Relaxed surfaces of La2Si2O7 (P21/m)

Miller indices refer to the conventional cell with roughly a = 5.2 Å, b = 8.6 Å, c = 7.6 Å, beta = 108.6°. A slab's termination, or an adsorbate's site, needn't be the most stable one. Unless it was free, the lattice is the bulk crystal's, which may come from another functional.

A (001) slab (8 La, 28 O and 8 Si atoms), relaxed in r2SCAN:
44
Lattice="5.1243 0 0 0 8.6665 0 0 0 29.6344" pbc="T T F"
O 5.034 5.109 7.988
O 5.034 7.891 7.988
Si 4.478 6.5 8.564
O 2.888 6.5 8.909
La 1.623 4.449 9.382
La 1.623 8.551 9.382
O 0.735 2.167 9.8
O 0.207 6.5 10.061
O 3.65 0.792 10.528
O 3.65 3.541 10.528
Si 4.491 2.167 10.672
Si 0.571 6.5 11.675
O 1.422 5.122 11.802
O 1.422 7.877 11.802
O 4.865 2.167 12.318
O 4.352 6.5 12.557
La 3.377 0.045 12.983
La 3.377 4.288 12.983
O 2.211 2.167 13.386
Si 0.643 2.167 13.734
O 0.139 0.816 14.463
O 0.139 3.517 14.463
O 2.952 5.15 15.171
O 2.952 7.85 15.171
Si 2.448 6.5 15.901
O 0.881 6.5 16.249
La 4.839 4.378 16.652
La 4.839 8.622 16.652
O 3.864 2.167 17.078
O 3.35 6.5 17.316
O 1.67 0.789 17.832
O 1.67 3.544 17.832
Si 2.52 2.167 17.96
Si 3.725 6.5 18.962
O 4.566 5.125 19.107
O 4.566 7.875 19.107
O 2.885 2.167 19.574
O 2.357 6.5 19.834
La 1.468 0.115 20.253
La 1.468 4.218 20.253
O 0.204 2.167 20.726
Si 3.738 2.167 21.071
O 3.181 0.776 21.647
O 3.181 3.558 21.647

A (101) slab (12 La, 42 O and 12 Si atoms), relaxed in r2SCAN:
66
Lattice="8.6665 0 0 0 10.2503 0 0 0 25.9073" pbc="T T F"
O 5.084 9.766 8.077
O 7.916 9.766 8.077
O 5.13 4.4 8.259
O 7.87 4.4 8.259
Si 6.5 5.135 8.419
O 2.167 1.239 8.741
Si 6.5 10.246 8.655
O 6.5 6.681 8.782
O 6.5 1.58 9.003
La 0.113 2.436 9.253
La 4.22 2.436 9.253
O 2.167 8.831 9.412
La 4.395 8.001 9.477
La 8.605 8.001 9.477
O 2.167 3.752 9.797
Si 2.167 0.135 9.939
O 6.5 9.337 10.115
O 0.822 5.988 10.561
O 3.512 5.988 10.561
Si 2.167 5.094 10.677
O 0.783 0.394 10.775
O 3.55 0.394 10.775
O 5.118 2.963 11.463
O 7.882 2.963 11.463
Si 6.5 8.886 11.712
O 5.155 7.996 11.789
O 7.844 7.996 11.789
Si 6.5 3.426 12.18
O 2.167 4.633 12.311
O 6.5 5.002 12.54
O 6.5 10.182 12.64
La 0.009 6.085 12.924
La 4.324 6.085 12.924
La 4.343 1.072 12.984
La 8.657 1.072 12.984
O 2.167 7.224 13.268
O 2.167 2.154 13.367
O 6.5 2.523 13.596
Si 2.167 3.73 13.727
O 0.822 9.411 14.118
O 3.511 9.411 14.118
Si 2.167 8.52 14.195
O 0.784 4.193 14.444
O 3.549 4.193 14.444
O 5.116 6.762 15.133
O 7.883 6.762 15.133
Si 6.5 2.062 15.23
O 5.155 1.169 15.346
O 7.845 1.169 15.346
O 2.167 8.069 15.792
Si 6.5 7.022 15.968
O 6.5 3.404 16.11
La 0.062 9.405 16.431
La 4.271 9.405 16.431
O 6.5 8.575 16.496
La 4.447 4.72 16.654
La 8.553 4.72 16.654
O 2.167 5.577 16.905
O 2.167 0.475 17.126
O 6.5 5.917 17.166
Si 2.167 7.16 17.253
Si 2.167 2.021 17.488
O 0.797 2.756 17.648
O 3.537 2.756 17.648
O 0.751 7.641 17.831
O 3.582 7.641 17.831

A (012) slab (16 La, 56 O and 16 Si atoms), relaxed in r2SCAN:
88
Lattice="5.1243 0 0 -2.033 18.8221 0 0 0 31.2688" pbc="T T F"
O -0.128 6.108 7.942
O 0.653 9.335 8.564
La 1.641 7.314 8.884
O 3.781 11.235 8.881
O -0.068 3.541 9.031
Si 4.494 5.051 9.03
Si -0.629 9.854 9.33
O 2.91 5.157 9.377
O 3.5 8.637 9.767
O 0.245 5.636 10.395
La 1.671 3.482 10.526
La 3.35 12.465 10.681
O -0.197 10.351 10.929
O 3.051 16.962 11.272
O 1.413 7.569 11.575
O 0.776 1.493 11.835
Si 0.604 6.207 11.899
O 2.252 10.872 11.928
O 3.671 3.032 11.982
O 0.196 12.559 12.124
O 3.009 14.366 12.083
La 3.436 8.669 12.241
Si 0.666 10.992 12.178
Si 2.489 15.889 12.314
La -0.37 18.109 12.352
O 1.459 4.977 12.529
Si 4.529 1.833 12.629
O 0.908 15.984 12.641
O 4.371 6.49 12.727
O 3.7 0.485 13.01
O 0.127 10.165 13.435
O 3.354 16.272 13.728
La -0.251 14.19 13.89
La 3.37 4.654 13.968
O -0.236 2.442 14.159
O 2.971 8.821 14.612
O -0.642 18.306 14.787
O 2.224 2.822 15.162
Si -1.45 16.959 15.22
O -1.252 12.396 15.255
O 1.62 13.862 15.349
Si 0.656 2.985 15.478
La 3.432 0.721 15.558
O 0.162 4.517 15.625
O 2.929 6.325 15.644
La -0.341 10.12 15.711
Si 2.435 7.856 15.791
O -0.562 15.802 15.92
Si 2.508 12.704 16.049
O 2.31 17.267 16.014
O 0.868 8.019 16.107
O 1.701 11.358 16.482
O 0.121 2.02 16.657
O 3.327 8.399 17.11
La -0.279 6.188 17.301
La 1.309 15.474 17.378
O 2.829 13.392 17.541
O 2.964 0.676 17.834
O -0.609 10.356 18.259
O 3.845 4.352 18.542
Si 3.687 9.008 18.639
O 0.15 13.68 18.628
O 1.632 5.864 18.74
La 1.428 11.554 18.917
La 4.779 2.173 19.028
Si -1.43 13.774 18.955
O 0.862 17.104 19.145
Si 0.392 18.672 19.091
O 3.174 15.297 19.185
O -0.58 7.809 19.287
O -1.193 18.791 19.34
Si 2.487 4.634 19.37
O 2.315 9.349 19.434
O 1.679 3.272 19.694
O 3.132 12.701 19.997
O 3.289 0.49 20.34
La 2.832 17.198 20.588
La 1.42 7.359 20.743
O 2.847 5.206 20.874
O 4.715 2.204 21.502
Si 3.72 0.988 21.939
O 0.181 5.684 21.891
Si 3.721 5.79 22.239
O 3.16 7.301 22.238
La 1.45 3.527 22.385
O 2.402 18.428 22.388
O 2.439 1.506 22.705
O 3.22 4.733 23.327
